Relaxed surfaces of CsTa8Te12 (P-1)

Miller indices refer to the conventional cell with roughly a = 7.0 Å, b = 10.4 Å, c = 10.6 Å, alpha = 115.5°, beta = 90.0°, gamma = 80.3°. A slab's termination, or an adsorbate's site, needn't be the most stable one. Unless it was free, the lattice is the bulk crystal's, which may come from another functional.

A (001) slab with Ta8Te12 beyond the crystal's formula (1 Cs, 16 Ta and 24 Te atoms), relaxed in r2SCAN+rVV10:
41
Lattice="7.0212 0 0 1.7558 10.2572 0 0 0 30.7077" pbc="T T F"
Te 3.481 2.637 8.175
Te 6.994 2.635 8.174
Te 1.727 5.943 8.884
Te 5.238 5.919 8.884
Te 3.483 9.339 8.88
Te 6.993 9.338 8.878
Ta 1.726 1.73 10.165
Ta 5.24 1.726 10.159
Ta 3.473 4.239 10.43
Ta 7.003 4.237 10.431
Ta 3.503 7.257 10.754
Ta 6.972 7.257 10.752
Ta 1.726 9.734 11.002
Ta 5.239 9.732 11.004
Te 3.495 2.125 12.273
Te 6.982 2.123 12.277
Te 5.238 5.534 12.312
Te 1.727 5.59 12.283
Te 3.483 8.859 13.017
Te 6.993 8.855 13.017
Cs 1.732 3.51 15.354
Te 1.737 8.417 17.691
Te 5.247 8.421 17.691
Te 1.736 1.429 18.425
Te 5.247 1.485 18.396
Te 3.503 4.896 18.431
Te 6.99 4.894 18.435
Ta 3.494 7.542 19.705
Ta 7.001 7.544 19.704
Ta 1.716 10.02 19.954
Ta 5.268 10.019 19.955
Ta 3.481 2.782 20.276
Ta 7.012 2.78 20.277
Ta 1.738 5.29 20.543
Ta 5.245 5.293 20.549
Te 1.736 1.076 21.824
Te 5.247 1.1 21.824
Te 1.737 7.938 21.827
Te 5.248 7.939 21.83
Te 3.491 4.384 22.534
Te 7.004 4.383 22.532

A (001) slab (4 Cs, 32 Ta and 48 Te atoms), relaxed in r2SCAN+rVV10:
84
Lattice="10.4063 0 0 -2.3693 13.8411 0 0 0 35.3018" pbc="T T F"
Cs 5.764 13.461 8.206
Te 2.592 0.466 10.481
Te 2.005 3.932 10.48
Te 1.415 7.388 10.481
Te 0.82 10.849 10.485
Te 9.212 1.614 11.214
Te 5.548 2.754 11.187
Te 8.614 5.064 11.208
Te 4.97 6.217 11.189
Te 8.022 8.517 11.206
Te 4.365 9.675 11.189
Te 7.444 11.968 11.217
Te 3.75 13.131 11.221
Ta 1.405 2.046 12.467
Ta 0.818 5.507 12.47
Ta 0.221 8.964 12.466
Ta -0.37 12.427 12.477
Ta 4.172 0.755 12.742
Ta 3.587 4.208 12.734
Ta 2.997 7.652 12.736
Ta 2.403 11.103 12.744
Ta 7.14 1.273 13.069
Ta 6.56 4.696 13.066
Ta 5.965 8.179 13.066
Ta 5.372 11.601 13.07
Ta 9.308 3.401 13.333
Ta 8.713 6.858 13.33
Ta 8.126 10.313 13.335
Ta 7.534 13.781 13.333
Te 2.097 0.396 14.588
Te 5.163 2.694 14.623
Te 1.514 3.833 14.581
Te 4.617 6.156 14.59
Te 0.915 7.315 14.582
Te 3.983 9.604 14.624
Te 0.327 10.751 14.587
Te 3.43 13.077 14.592
Te 8.721 1.518 15.334
Te 8.131 4.978 15.336
Te 7.537 8.434 15.337
Te 6.947 11.897 15.335
Cs 2.567 5.806 17.651
Cs 1.382 12.726 17.651
Te 8.003 3.177 19.965
Te 7.409 6.634 19.966
Te 6.819 10.093 19.968
Te 6.224 13.556 19.967
Te 4.807 0.861 20.715
Te 1.151 2.008 20.678
Te 4.218 4.296 20.72
Te 0.516 5.455 20.711
Te 3.62 7.778 20.72
Te -0.03 8.918 20.679
Te 3.037 11.215 20.714
Te -0.666 12.375 20.71
Ta 7.414 1.299 21.967
Ta 6.827 4.753 21.972
Ta 6.232 8.21 21.968
Ta 5.636 11.672 21.968
Ta 10.168 0.01 22.231
Ta 9.575 3.432 22.236
Ta 8.98 6.916 22.236
Ta 8.401 10.338 22.233
Ta 2.731 0.509 22.558
Ta 2.136 3.959 22.566
Ta 1.547 7.403 22.568
Ta 0.961 10.857 22.56
Ta 4.912 2.648 22.836
Ta 4.315 6.105 22.832
Ta 3.728 9.565 22.834
Ta 3.135 13.026 22.824
Te 0.769 1.936 24.113
Te 7.518 3.095 24.095
Te 0.164 5.395 24.113
Te 6.926 6.548 24.094
Te -0.414 8.857 24.114
Te 6.328 9.997 24.088
Te -0.985 12.321 24.08
Te 5.727 13.484 24.085
Te 4.313 0.763 24.817
Te 3.718 4.223 24.821
Te 3.129 7.679 24.822
Te 2.541 11.145 24.821
Cs 7.407 11.992 27.095

A (001) slab with Cs beyond the crystal's formula (2 Cs, 8 Ta and 12 Te atoms), relaxed in r2SCAN+rVV10:
22
Lattice="7.0212 0 0 1.7558 10.2572 0 0 0 25.8409" pbc="T T F"
Cs 1.739 8.007 8.337
Te 3.494 2.653 10.484
Te 7.006 2.65 10.481
Te 1.74 5.921 11.233
Te 5.25 5.961 11.191
Te 3.51 9.367 11.253
Te 6.991 9.362 11.253
Ta 1.739 1.739 12.471
Ta 5.25 1.736 12.465
Ta 3.515 4.267 12.75
Ta 6.985 4.265 12.749
Ta 3.516 7.252 13.092
Ta 6.986 7.251 13.091
Ta 1.741 9.779 13.37
Ta 5.251 9.782 13.376
Te 3.51 2.155 14.587
Te 6.991 2.15 14.588
Te 1.74 5.597 14.608
Te 5.251 5.557 14.65
Te 3.495 8.868 15.36
Te 7.007 8.864 15.357
Cs 1.741 3.511 17.503
